Relaxed crystal structures

NpMnB4 (Cmmm), relaxed in r2SCAN:
{"group": "Cmmm", "cell": {"a": 7.338, "b": 9.447, "c": 3.401}, "sites": [["Np", "4i", 0, 0.1987, 0], ["Mn", "4g", 0.3304, 0, 0], ["B", "4h", 0.1272, 0, 0.5], ["B", "4j", 0, 0.4086, 0.5], ["B", "8q", 0.2227, 0.3436, 0.5]]}

ScMoB4 (Cmmm), relaxed in r2SCAN:
{"group": "Cmmm", "cell": {"a": 7.263, "b": 9.27, "c": 3.518}, "sites": [["Sc", "4i", 0, 0.2023, 0], ["Mo", "4g", 0.3295, 0, 0], ["B", "4h", 0.1201, 0, 0.5], ["B", "4j", 0, 0.405, 0.5], ["B", "8q", 0.2275, 0.3403, 0.5]]}
